Relaxed surfaces of NbMoB (Cmcm)

Miller indices refer to the conventional cell with roughly a = 3.3 Å, b = 15.0 Å, c = 3.2 Å. A slab's termination, or an adsorbate's site, needn't be the most stable one. Unless it was free, the lattice is the bulk crystal's, which may come from another functional.

A (111) slab (8 B, 8 Mo and 8 Nb atoms), relaxed in RPBE:
24
Lattice="4.5747 0 0 -1.1751 7.6129 0 0 0 22.5387" pbc="T T F"
B 4.089 0.159 7.509
Nb 1.781 0.856 7.632
Mo 4.114 2.562 7.842
Mo 1.832 4.009 8.05
B 1.832 6.52 8.186
Nb -0.464 5.772 8.279
B 0.679 7.355 9.688
Nb 4.142 0.52 9.83
Mo 1.857 2.212 10
Mo -0.423 3.687 10.228
Nb 1.868 5.396 10.465
B -0.422 6.181 10.607
B 3.024 6.984 11.932
Nb 1.909 0.157 12.073
Mo 4.2 1.866 12.311
Mo 1.919 3.34 12.538
Nb -0.365 5.033 12.709
B 1.922 5.811 12.85
Nb 3.065 7.394 14.26
B 0.769 6.645 14.353
Mo 1.945 1.544 14.488
Mo -0.337 2.991 14.697
Nb 1.996 4.696 14.906
B -0.312 5.394 15.03

A (111) slab with H added as an adsorbate (16 B, 1 H, 16 Mo and 16 Nb atoms), relaxed in RPBE with the first 24 atoms held:
49
Lattice="3.3996 7.6129 0 -9.1495 0 0 0 0 22.5387" pbc="T T F"
B -5.06 0.159 6.259
B -0.486 0.159 6.259
Nb -7.368 0.856 6.382
Nb -2.794 0.856 6.382
Mo -5.036 2.562 6.592
Mo -0.461 2.562 6.592
Mo -7.317 4.009 6.8
Mo -2.743 4.009 6.8
B -2.742 6.52 6.936
B 1.832 6.52 6.936
Nb -5.038 5.772 7.029
Nb -0.464 5.772 7.029
B -3.895 7.355 8.438
B 0.679 7.355 8.438
Nb -5.008 0.52 8.58
Nb -0.433 0.52 8.58
Mo -7.292 2.212 8.75
Mo -2.717 2.212 8.75
Mo -4.998 3.687 8.978
Mo -0.423 3.687 8.978
Nb -2.707 5.396 9.215
Nb 1.868 5.396 9.215
B -4.997 6.181 9.357
B -0.422 6.181 9.357
B -1.553 6.98 10.68
B 3.028 6.984 10.687
Nb -7.242 0.155 10.823
Nb -2.669 0.156 10.823
Mo -4.952 1.867 11.057
Mo -0.368 1.871 11.067
Mo -7.23 3.34 11.29
Mo -2.658 3.327 11.292
Nb -0.361 5.035 11.45
Nb -4.939 5.03 11.454
B -2.652 5.806 11.602
B 1.926 5.82 11.607
Nb -1.504 7.382 13.01
Nb 3.068 7.403 13.025
B -3.802 6.642 13.085
B 0.774 6.631 13.076
Mo -2.652 1.535 13.241
Mo -7.155 1.552 13.241
Mo -4.912 2.99 13.461
Mo -0.33 2.985 13.484
Nb -2.588 4.677 13.65
Nb 1.997 4.698 13.659
B -4.879 5.399 13.778
B -0.296 5.361 13.769
H -1.022 1.33 14.314

A (111) slab with H added as an adsorbate (16 B, 1 H, 16 Mo and 16 Nb atoms), relaxed in RPBE with the first 24 atoms held:
49
Lattice="3.3996 7.6129 0 -9.1495 0 0 0 0 22.5387" pbc="T T F"
B -5.06 0.159 6.259
B -0.486 0.159 6.259
Nb -7.368 0.856 6.382
Nb -2.794 0.856 6.382
Mo -5.036 2.562 6.592
Mo -0.461 2.562 6.592
Mo -7.317 4.009 6.8
Mo -2.743 4.009 6.8
B -2.742 6.52 6.936
B 1.832 6.52 6.936
Nb -5.038 5.772 7.029
Nb -0.464 5.772 7.029
B -3.895 7.355 8.438
B 0.679 7.355 8.438
Nb -5.008 0.52 8.58
Nb -0.433 0.52 8.58
Mo -7.292 2.212 8.75
Mo -2.717 2.212 8.75
Mo -4.998 3.687 8.978
Mo -0.423 3.687 8.978
Nb -2.707 5.396 9.215
Nb 1.868 5.396 9.215
B -4.997 6.181 9.357
B -0.422 6.181 9.357
B -1.551 6.985 10.682
B 3.022 6.979 10.684
Nb -7.249 0.151 10.819
Nb -2.666 0.157 10.822
Mo -4.942 1.872 11.065
Mo -0.378 1.865 11.061
Mo -7.236 3.328 11.293
Mo -2.65 3.342 11.283
Nb -4.937 5.031 11.459
Nb -0.365 5.033 11.456
B -2.652 5.823 11.607
B 1.92 5.806 11.604
Nb -1.496 7.411 13.012
Nb 3.06 7.383 13.015
B 0.775 6.638 13.093
B -3.802 6.66 13.089
Mo -7.22 1.539 13.267
Mo -2.619 1.546 13.25
Mo -4.882 3.007 13.449
Mo -0.381 2.988 13.446
Nb -2.583 4.709 13.665
Nb 1.988 4.684 13.669
B -4.885 5.402 13.775
B -0.311 5.4 13.774
H -6.48 2.87 14.56

A (101) slab (16 B, 16 Mo and 16 Nb atoms), relaxed in RPBE:
48
Lattice="4.5747 0 0 0 15.0531 0 0 0 22.7828" pbc="T T F"
B 4.013 8.153 7.504
Nb 1.738 8.861 7.523
Mo 3.988 10.557 7.502
Mo 1.7 12.023 7.502
Nb 4.025 13.719 7.523
B 1.726 14.426 7.504
B 2.811 0.503 8.364
B 0.524 7.023 8.364
Nb 0.531 1.245 8.552
Mo 2.799 3.038 8.559
Mo 0.511 4.489 8.559
Nb 2.819 6.281 8.552
B 1.667 8.05 9.717
Nb 3.958 8.85 9.745
Mo 1.671 10.539 9.711
Mo 3.958 12.041 9.711
Nb 1.671 13.73 9.745
B 3.955 14.53 9.717
Mo 0.48 3.023 10.731
Mo 2.768 4.503 10.731
B 0.482 0.495 10.795
Nb 2.766 1.293 10.769
Nb 0.479 6.233 10.769
B 2.77 7.031 10.795
B 3.904 8.022 11.988
Nb 1.62 8.82 12.014
Nb 3.907 13.76 12.014
B 1.616 14.558 11.988
Mo 3.906 10.55 12.052
Mo 1.619 12.03 12.052
Nb 0.428 1.323 13.038
Nb 2.715 6.203 13.038
B 2.719 0.523 13.066
Mo 2.716 3.012 13.072
Mo 0.428 4.514 13.072
B 0.431 7.003 13.066
Nb 3.855 8.772 14.23
Mo 1.587 10.565 14.224
Mo 3.875 12.015 14.224
Nb 1.567 13.808 14.23
B 1.575 8.03 14.419
B 3.862 14.55 14.419
B 0.373 0.627 15.278
Nb 2.648 1.334 15.259
Mo 0.399 3.03 15.281
Mo 2.686 4.496 15.281
Nb 0.361 6.192 15.259
B 2.66 6.9 15.278

A (101) slab with H added as an adsorbate (32 B, 1 H, 32 Mo and 32 Nb atoms), relaxed in RPBE with the first 48 atoms held:
97
Lattice="9.1495 0 0 0 15.0531 0 0 0 22.7828" pbc="T T F"
B 4.013 8.153 6.254
B 8.588 8.153 6.254
Nb 1.738 8.861 6.273
Nb 6.313 8.861 6.273
Mo 3.988 10.557 6.252
Mo 8.562 10.557 6.252
Mo 1.7 12.023 6.252
Mo 6.275 12.023 6.252
Nb 4.025 13.719 6.273
Nb 8.6 13.719 6.273
B 1.726 14.426 6.254
B 6.3 14.426 6.254
B 2.811 0.503 7.114
B 7.386 0.503 7.114
B 0.524 7.023 7.114
B 5.099 7.023 7.114
Nb 0.531 1.245 7.302
Nb 5.106 1.245 7.302
Mo 2.799 3.038 7.309
Mo 7.374 3.038 7.309
Mo 0.511 4.489 7.309
Mo 5.086 4.489 7.309
Nb 2.819 6.281 7.302
Nb 7.394 6.281 7.302
B 1.667 8.05 8.467
B 6.242 8.05 8.467
Nb 3.958 8.85 8.495
Nb 8.533 8.85 8.495
Mo 1.671 10.539 8.461
Mo 6.245 10.539 8.461
Mo 3.958 12.041 8.461
Mo 8.533 12.041 8.461
Nb 1.671 13.73 8.495
Nb 6.246 13.73 8.495
B 3.955 14.53 8.467
B 8.53 14.53 8.467
B 0.482 0.495 9.545
B 5.057 0.495 9.545
Nb 2.766 1.293 9.519
Nb 7.341 1.293 9.519
Mo 0.48 3.023 9.481
Mo 5.055 3.023 9.481
Mo 2.768 4.503 9.481
Mo 7.342 4.503 9.481
Nb 0.479 6.233 9.519
Nb 5.054 6.233 9.519
B 2.77 7.031 9.545
B 7.345 7.031 9.545
B 3.905 8.023 10.736
B 8.479 8.02 10.736
B 1.617 14.561 10.739
B 6.19 14.559 10.735
Nb 1.619 8.818 10.765
Nb 6.193 8.82 10.764
Mo 3.904 10.547 10.8
Mo 8.481 10.55 10.802
Mo 1.618 12.029 10.801
Mo 6.192 12.029 10.802
Nb 3.904 13.759 10.762
Nb 8.482 13.759 10.763
B 2.718 0.524 11.82
B 7.293 0.519 11.816
Nb 0.427 1.325 11.788
Nb 5.002 1.321 11.787
Mo 2.718 3.019 11.828
Mo 7.281 3.013 11.817
Mo 0.42 4.507 11.828
Mo 5.007 4.516 11.82
Nb 2.72 6.211 11.784
Nb 7.288 6.206 11.785
B 0.431 7.002 11.819
B 5.004 7.007 11.816
Nb 3.852 8.767 12.977
Nb 8.429 8.774 12.973
Mo 1.588 10.566 12.974
Mo 6.16 10.566 12.971
Mo 3.869 12.012 12.968
Mo 8.453 12.015 12.971
Nb 1.567 13.819 12.983
Nb 6.135 13.803 12.973
B 1.571 8.011 13.166
B 6.149 8.036 13.167
B 3.858 14.544 13.177
B 8.431 14.544 13.163
B 0.37 0.628 14.023
B 4.943 0.621 14.026
Nb 2.654 1.345 14.022
Nb 7.225 1.325 14.016
Mo 0.365 3.022 14.032
Mo 5.019 3.033 14.023
Mo 7.244 4.5 14.047
Nb 0.35 6.176 14.008
Nb 4.942 6.195 14.011
B 2.659 6.866 14.032
B 7.241 6.916 14.022
Mo 2.703 4.493 14.061
H 1.963 3.002 15.159

A (101) slab with H added as an adsorbate (32 B, 1 H, 32 Mo and 32 Nb atoms), relaxed in RPBE with the first 48 atoms held:
97
Lattice="9.1495 0 0 0 15.0531 0 0 0 22.7828" pbc="T T F"
B 4.013 8.153 6.254
B 8.588 8.153 6.254
Nb 1.738 8.861 6.273
Nb 6.313 8.861 6.273
Mo 3.988 10.557 6.252
Mo 8.562 10.557 6.252
Mo 1.7 12.023 6.252
Mo 6.275 12.023 6.252
Nb 4.025 13.719 6.273
Nb 8.6 13.719 6.273
B 1.726 14.426 6.254
B 6.3 14.426 6.254
B 2.811 0.503 7.114
B 7.386 0.503 7.114
B 0.524 7.023 7.114
B 5.099 7.023 7.114
Nb 0.531 1.245 7.302
Nb 5.106 1.245 7.302
Mo 2.799 3.038 7.309
Mo 7.374 3.038 7.309
Mo 0.511 4.489 7.309
Mo 5.086 4.489 7.309
Nb 2.819 6.281 7.302
Nb 7.394 6.281 7.302
B 1.667 8.05 8.467
B 6.242 8.05 8.467
Nb 3.958 8.85 8.495
Nb 8.533 8.85 8.495
Mo 1.671 10.539 8.461
Mo 6.245 10.539 8.461
Mo 3.958 12.041 8.461
Mo 8.533 12.041 8.461
Nb 1.671 13.73 8.495
Nb 6.246 13.73 8.495
B 3.955 14.53 8.467
B 8.53 14.53 8.467
B 0.482 0.495 9.545
B 5.057 0.495 9.545
Nb 2.766 1.293 9.519
Nb 7.341 1.293 9.519
Mo 0.48 3.023 9.481
Mo 5.055 3.023 9.481
Mo 2.768 4.503 9.481
Mo 7.342 4.503 9.481
Nb 0.479 6.233 9.519
Nb 5.054 6.233 9.519
B 2.77 7.031 9.545
B 7.345 7.031 9.545
B 3.903 8.021 10.735
B 8.478 8.02 10.737
B 1.616 14.56 10.737
B 6.19 14.558 10.735
Nb 1.616 8.819 10.765
Nb 6.194 8.821 10.763
Mo 3.904 10.549 10.802
Mo 8.48 10.552 10.8
Mo 1.617 12.032 10.803
Mo 6.19 12.029 10.801
Nb 3.903 13.761 10.764
Nb 8.481 13.76 10.763
B 2.716 0.526 11.815
B 7.292 0.517 11.817
Nb 0.423 1.317 11.782
Nb 5.003 1.321 11.784
Mo 2.719 3.017 11.827
Mo 7.283 3.008 11.821
Mo 0.422 4.506 11.828
Mo 5.005 4.513 11.82
Nb 2.717 6.202 11.787
Nb 7.289 6.203 11.787
B 0.428 7.005 11.823
B 5.007 7.009 11.82
Nb 3.845 8.777 12.971
Nb 8.425 8.777 12.974
Mo 1.583 10.57 12.974
Mo 6.158 10.57 12.974
Mo 3.87 12.015 12.971
Mo 8.45 12.014 12.971
Nb 1.564 13.819 12.98
Nb 6.136 13.803 12.974
B 1.555 8.009 13.164
B 6.144 8.03 13.155
B 3.857 14.549 13.169
B 8.428 14.556 13.163
B 4.94 0.617 14.026
B 0.357 0.656 14.027
Nb 7.216 1.331 14.011
Nb 2.653 1.352 14.005
Mo 4.973 3.027 14.045
Mo 2.705 4.505 14.041
Mo 7.214 4.493 14.027
Nb 0.357 6.175 14.019
Nb 4.938 6.203 14.018
B 2.662 6.898 14.022
B 7.242 6.901 14.019
Mo 0.379 3.026 14.071
H 1.106 4.519 15.163

A (010) slab (4 B, 4 Mo and 4 Nb atoms), relaxed in RPBE with the first 6 atoms held:
12
Lattice="3.1901 0 0 0 3.279 0 0 0 28.1046" pbc="T T F"
Nb 0.798 0 6.175
B 2.393 1.639 6.942
B 0.798 1.639 7.898
Nb 2.393 0 8.715
Mo 0.798 1.639 10.466
Mo 2.393 0 11.938
Nb 0.798 1.639 13.672
B 2.393 0 14.456
B 0.798 0 15.48
Nb 2.393 1.639 16.271
Mo 0.798 0 18.012
Mo 2.393 1.639 19.348

A (010) slab with H added as an adsorbate (16 B, 1 H, 16 Mo and 16 Nb atoms), relaxed in RPBE with the first 24 atoms held:
49
Lattice="0 6.558 0 -6.3801 -3.279 0 0 0 28.1046" pbc="T T F"
Mo -3.988 -1.639 6.258
Mo -3.988 1.639 6.258
Mo -0.798 1.639 6.258
Mo -0.798 4.918 6.258
Mo -5.583 0 7.595
Mo -2.393 0 7.595
Mo -5.583 3.279 7.595
Mo -2.393 3.279 7.595
Nb -3.988 -1.639 9.337
Nb -3.988 1.639 9.337
Nb -0.798 1.639 9.337
Nb -0.798 4.918 9.337
B -5.583 0 10.129
B -2.393 0 10.129
B -5.583 3.279 10.129
B -2.393 3.279 10.129
B -3.988 0 11.15
B -0.798 0 11.15
B -3.988 3.279 11.15
B -0.798 3.279 11.15
Nb -5.583 -1.639 11.938
Nb -5.583 1.639 11.938
Nb -2.393 1.639 11.938
Nb -2.393 4.918 11.938
Mo -3.988 0 13.673
Mo -0.797 0 13.673
Mo -3.988 3.279 13.663
Mo -0.797 3.279 13.673
Mo -5.585 -1.641 15.134
Mo -5.585 1.642 15.134
Mo -2.39 1.642 15.134
Mo -2.39 4.917 15.134
Nb -3.988 0 16.876
Nb -0.805 0 16.896
Nb -3.988 3.279 16.854
Nb -0.79 3.279 16.896
B -5.587 -1.648 17.703
B -5.587 1.648 17.703
B -2.388 1.648 17.703
B -2.388 4.91 17.703
B -3.988 -1.621 18.613
B -3.988 1.622 18.613
B -0.798 1.64 18.691
B -0.797 4.919 18.691
Nb -5.564 0 19.406
Nb -2.412 0 19.406
Nb -5.458 3.279 19.478
Nb -2.517 3.279 19.479
H -3.988 3.281 20.804

A (010) slab with H added as an adsorbate (16 B, 1 H, 16 Mo and 16 Nb atoms), relaxed in RPBE with the first 24 atoms held:
49
Lattice="0 6.558 0 -6.3801 -3.279 0 0 0 28.1046" pbc="T T F"
Nb -5.583 0 6.175
Nb -2.393 0 6.175
Nb -5.583 3.279 6.175
Nb -2.393 3.279 6.175
B -3.988 -1.639 6.942
B -3.988 1.639 6.942
B -0.798 1.639 6.942
B -0.798 4.918 6.942
B -5.583 -1.639 7.898
B -5.583 1.639 7.898
B -2.393 1.639 7.898
B -2.393 4.918 7.898
Nb -3.988 0 8.715
Nb -0.798 0 8.715
Nb -3.988 3.279 8.715
Nb -0.798 3.279 8.715
Mo -5.583 -1.639 10.466
Mo -5.583 1.639 10.466
Mo -2.393 1.639 10.466
Mo -2.393 4.918 10.466
Mo -3.988 0 11.938
Mo -0.798 0 11.938
Mo -3.988 3.279 11.938
Mo -0.798 3.279 11.938
Nb -5.583 -1.639 13.674
Nb -5.583 1.639 13.671
Nb -2.39 1.639 13.671
Nb -2.395 4.918 13.671
B -3.988 0.001 14.457
B -0.798 -0.001 14.457
B -3.988 3.278 14.457
B -0.798 3.28 14.457
B -5.583 0.003 15.478
B -2.393 0 15.474
B -5.583 3.276 15.478
B -2.393 3.279 15.474
Nb -3.996 -1.639 16.269
Nb -3.982 1.639 16.263
Nb -0.789 1.639 16.269
Nb -0.803 4.918 16.263
Mo -5.583 0.027 18.005
Mo -2.393 0 18.004
Mo -5.583 3.252 18.005
Mo -2.393 3.279 18.004
Mo -4.129 -1.639 19.393
Mo -3.835 1.639 19.351
Mo -0.656 1.639 19.393
Mo -0.95 4.918 19.351
H -5.583 -1.639 20.621

A (010) slab with H added as an adsorbate (16 B, 1 H, 16 Mo and 16 Nb atoms), relaxed in RPBE with the first 24 atoms held:
49
Lattice="0 6.558 0 -6.3801 -3.279 0 0 0 28.1046" pbc="T T F"
Nb -5.583 0 6.175
Nb -2.393 0 6.175
Nb -5.583 3.279 6.175
Nb -2.393 3.279 6.175
B -3.988 -1.639 6.942
B -3.988 1.639 6.942
B -0.798 1.639 6.942
B -0.798 4.918 6.942
B -5.583 -1.639 7.898
B -5.583 1.639 7.898
B -2.393 1.639 7.898
B -2.393 4.918 7.898
Nb -3.988 0 8.715
Nb -0.798 0 8.715
Nb -3.988 3.279 8.715
Nb -0.798 3.279 8.715
Mo -5.583 -1.639 10.466
Mo -5.583 1.639 10.466
Mo -2.393 1.639 10.466
Mo -2.393 4.918 10.466
Mo -3.988 0 11.938
Mo -0.798 0 11.938
Mo -3.988 3.279 11.938
Mo -0.798 3.279 11.938
Nb -5.583 -1.64 13.669
Nb -5.583 1.64 13.669
Nb -2.393 1.639 13.668
Nb -2.393 4.918 13.668
B -3.988 0 14.454
B -0.798 0 14.454
B -3.987 3.279 14.454
B -0.797 3.279 14.454
B -5.583 0 15.481
B -2.392 0 15.481
B -5.583 3.279 15.486
B -2.393 3.279 15.481
Nb -3.988 -1.637 16.264
Nb -3.988 1.637 16.264
Nb -0.797 1.642 16.264
Nb -0.797 4.916 16.264
Mo -5.583 0 18.016
Mo -2.389 0 18.011
Mo -5.583 3.279 18.002
Mo -2.396 3.279 18.011
Mo -3.978 -1.642 19.356
Mo -3.978 1.642 19.356
Mo -0.807 1.637 19.356
Mo -0.807 4.921 19.356
H -5.583 3.279 19.932
